Relaxed point defects in Ca3UO6 (P21/c)

Each is one defect in a periodic cell, named by the atoms that it adds and removes. Nearby atoms may have rearranged, and its site needn't be the most stable one. Unless it was free, the lattice is the bulk crystal's, which may come from another functional.

N in place of one O atom (Ca24NO47U8, charge +1), loosely relaxed in r2SCAN:
80
Lattice="-11.4262 0 0.0098 -5.5875 5.9538 8.3087 5.5875 5.9538 -8.3087" pbc="T T T"
Ca 2.647 5.702 -6.587
Ca -2.829 5.628 -6.113
O 0.547 6.36 -6.076
O -5.05 6.404 -6.018
O -1.134 4.266 -4.894
O -7.533 5.081 -4.756
N -7.708 6.528 -4.504
O -1.785 7.019 -4.542
Ca 2.788 8.822 -4.187
Ca -2.903 2.973 -4.145
U -0.11 5.917 -4.116
U -5.672 6.027 -4.101
O -3.989 4.949 -3.745
O 1.402 4.702 -3.497
O -4.799 7.803 -3.482
O 0.962 7.576 -3.407
O -6.309 5.527 -2.217
O -0.858 5.499 -2.195
Ca -8.634 6.153 -2.211
Ca -2.965 6.319 -2.088
O -7.858 2.591 -1.959
Ca 0.097 3.277 -2.01
O -7.873 8.433 -1.954
Ca 0.11 9.246 -2.023
Ca -5.687 9.293 -1.966
O -2.133 2.571 -1.938
Ca -5.617 3.265 -1.858
O -2.121 8.567 -1.898
O -3.859 4.67 -0.67
O -9.554 10.616 -0.697
O -9.532 4.689 -0.626
O -4.525 7.875 -0.489
O -3.791 10.733 -0.529
O -10.261 1.936 -0.394
O -4.478 1.86 -0.414
O -10.339 7.926 -0.329
Ca 0.021 5.922 -0.074
U -8.528 2.976 -0.003
U -2.806 3 -0.004
Ca -5.668 5.959 0.04
U -8.551 8.91 -0.019
U -2.839 8.926 0.023
Ca -11.38 11.885 0.027
O -6.768 3.979 0.369
O -6.814 9.929 0.357
O -1.141 4.088 0.499
O -1.721 1.347 0.645
O -1.809 7.211 0.646
O -1.164 10.005 0.592
O -7.56 1.258 0.677
O -7.535 7.224 0.692
Ca -11.403 8.43 1.822
Ca -11.385 2.734 1.947
O -9.187 3.399 1.942
O -3.533 3.352 1.933
O -9.267 9.347 1.913
O -3.601 9.304 1.925
Ca -5.761 2.636 1.998
Ca -5.81 8.587 1.991
Ca -8.422 5.635 2.159
Ca -2.682 5.602 2.158
O -10.633 6.296 2.218
O -4.898 6.368 2.236
O -6.651 4.258 3.447
O -12.377 4.235 3.521
O -12.998 7.097 3.628
O -7.306 7.018 3.703
Ca -2.877 8.946 4.108
Ca -8.481 3.021 4.187
U -5.619 5.926 4.154
U -11.357 5.968 4.164
O -3.932 4.819 4.599
O -9.66 4.933 4.661
O -10.37 7.707 4.823
O -4.568 7.591 4.87
O -6.33 5.515 6.092
O -12.078 5.578 6.09
Ca -14.293 6.275 6.148
Ca -8.535 6.295 6.179
Ca -11.355 5.963 8.291

N in place of one O atom (Ca24NO47U8, charge +3), loosely relaxed in r2SCAN:
80
Lattice="-11.4262 0 0.0098 -5.5875 5.9538 8.3087 5.5875 5.9538 -8.3087" pbc="T T T"
Ca -5.783 5.898 -8.187
Ca 2.247 5.558 -6.655
Ca -2.613 5.543 -6.193
O 0.268 6.334 -6.083
O -4.835 6.287 -5.986
N -7.553 6.969 -5.384
O -7.514 5.557 -5.145
O -1.114 4.183 -4.74
O -1.939 6.867 -4.358
Ca 2.745 3.009 -4.194
U -5.595 6.035 -4.186
U -0.146 5.918 -4.055
Ca -8.639 8.934 -4.127
O -4.99 7.946 -3.772
O 1.515 4.823 -3.641
O -4.119 4.814 -3.536
O 0.984 7.593 -3.442
O -6.453 5.625 -2.424
O -0.762 5.435 -2.115
Ca -8.77 6.23 -2.128
Ca -5.688 9.311 -2.052
O -7.809 2.587 -1.988
Ca 0.111 3.224 -2.033
Ca -2.869 6.217 -1.988
O -7.852 8.431 -1.955
O -2.128 8.56 -1.95
Ca 0.109 9.238 -1.966
Ca -5.556 3.325 -1.831
O -2.063 2.395 -1.655
O -9.583 4.625 -0.704
O -4.501 7.836 -0.663
O -3.852 4.62 -0.627
O -9.59 10.565 -0.65
O -10.224 1.843 -0.471
O -3.827 10.739 -0.548
O -10.249 7.813 -0.379
O -4.45 1.874 -0.198
U -2.846 8.885 -0.051
U -8.529 2.969 -0.05
Ca -11.375 5.847 0.027
Ca -5.66 5.99 0.01
U -8.534 8.899 0.007
U -2.794 2.973 0.153
O -6.774 4.023 0.289
O -1.131 9.903 0.447
O -1.842 7.129 0.517
O -6.86 10.003 0.478
O -1.132 3.99 0.582
O -7.551 1.293 0.653
O -7.489 7.245 0.709
O -1.58 1.211 1.464
Ca -11.415 8.39 1.762
Ca -5.788 2.678 1.944
O -9.117 3.415 1.914
O -3.586 9.23 1.883
O -3.553 3.432 1.963
O -9.269 9.311 1.953
Ca -5.82 8.587 2.07
Ca -11.273 2.844 2.223
Ca -8.36 5.629 2.163
Ca -2.715 5.719 2.19
O -4.957 6.364 2.221
O -10.561 6.29 2.258
O -6.645 4.236 3.469
O -12.464 4.389 3.489
O -12.858 7.297 3.477
O -7.359 6.975 3.808
Ca -8.463 2.986 4.172
U -5.62 5.925 4.165
U -11.368 6.03 4.18
Ca -8.533 8.891 4.189
O -3.91 4.892 4.603
O -9.764 4.838 4.682
O -4.561 7.629 4.799
O -10.283 7.62 5.024
O -12.198 5.564 6.043
O -6.274 5.533 6.125
Ca -8.516 6.196 6.078
Ca -14.398 6.298 6.232
Ca -11.433 5.998 8.144

N in place of one O atom (Ca24NO47U8, charge +2, atomic moments summing to 0.7 μB), loosely relaxed in r2SCAN:
80
Lattice="-11.4262 0 0.0098 -5.5875 5.9538 8.3087 5.5875 5.9538 -8.3087" pbc="T T T"
Ca 2.531 5.688 -6.714
Ca -2.772 5.605 -6.112
O 0.497 6.348 -6.092
O -5.032 6.409 -5.954
O -1.115 4.253 -4.862
O -7.575 5.219 -4.845
N -7.75 6.537 -4.622
O -1.761 7.021 -4.53
Ca 2.778 8.882 -4.185
Ca -2.894 2.961 -4.127
U -0.088 5.916 -4.112
U -5.583 6.024 -4.079
O -3.912 4.975 -3.724
O 1.456 4.727 -3.499
O -4.78 7.791 -3.458
O 1.007 7.567 -3.412
O -6.339 5.514 -2.302
O -0.808 5.501 -2.183
Ca -8.711 6.194 -2.124
O -7.872 2.586 -1.961
Ca 0.103 3.279 -2.01
Ca -2.902 6.308 -2.029
O -7.861 8.427 -1.967
Ca 0.123 9.248 -2.035
Ca -5.676 9.304 -1.955
O -2.117 2.546 -1.906
O -2.105 8.571 -1.893
Ca -5.625 3.218 -1.826
O -3.88 4.641 -0.691
O -9.563 10.609 -0.688
O -9.532 4.695 -0.605
O -4.508 7.848 -0.511
O -3.812 10.72 -0.541
O -4.453 1.816 -0.397
O -10.283 1.949 -0.362
O -10.316 7.905 -0.352
Ca 0.025 5.917 -0.052
U -8.531 2.97 -0.002
U -2.807 2.991 0.012
U -8.548 8.913 -0.018
U -2.836 8.912 0.019
Ca -11.4 11.89 0.021
Ca -5.658 5.945 0.052
O -6.755 3.961 0.338
O -6.818 9.934 0.372
O -1.165 4.107 0.506
O -1.809 7.196 0.625
O -1.179 10.011 0.62
O -7.577 1.247 0.671
O -1.702 1.364 0.748
O -7.537 7.217 0.666
Ca -11.391 8.418 1.805
Ca -11.367 2.782 1.925
O -9.162 3.396 1.947
O -3.555 3.372 1.931
O -9.264 9.348 1.922
O -3.611 9.298 1.916
Ca -5.775 2.633 2.007
Ca -5.82 8.58 2.003
Ca -2.687 5.614 2.146
Ca -8.424 5.639 2.158
O -10.634 6.288 2.218
O -4.903 6.37 2.235
O -6.652 4.263 3.448
O -12.377 4.232 3.508
O -12.998 7.099 3.615
O -7.31 7.021 3.695
Ca -2.897 8.922 4.098
Ca -8.463 3.023 4.198
U -5.629 5.931 4.16
U -11.362 5.97 4.16
O -3.948 4.827 4.622
O -9.677 4.923 4.657
O -10.378 7.716 4.828
O -4.575 7.595 4.872
O -6.342 5.516 6.102
O -12.099 5.571 6.077
Ca -14.308 6.274 6.158
Ca -8.553 6.288 6.16
Ca -11.395 5.967 8.257
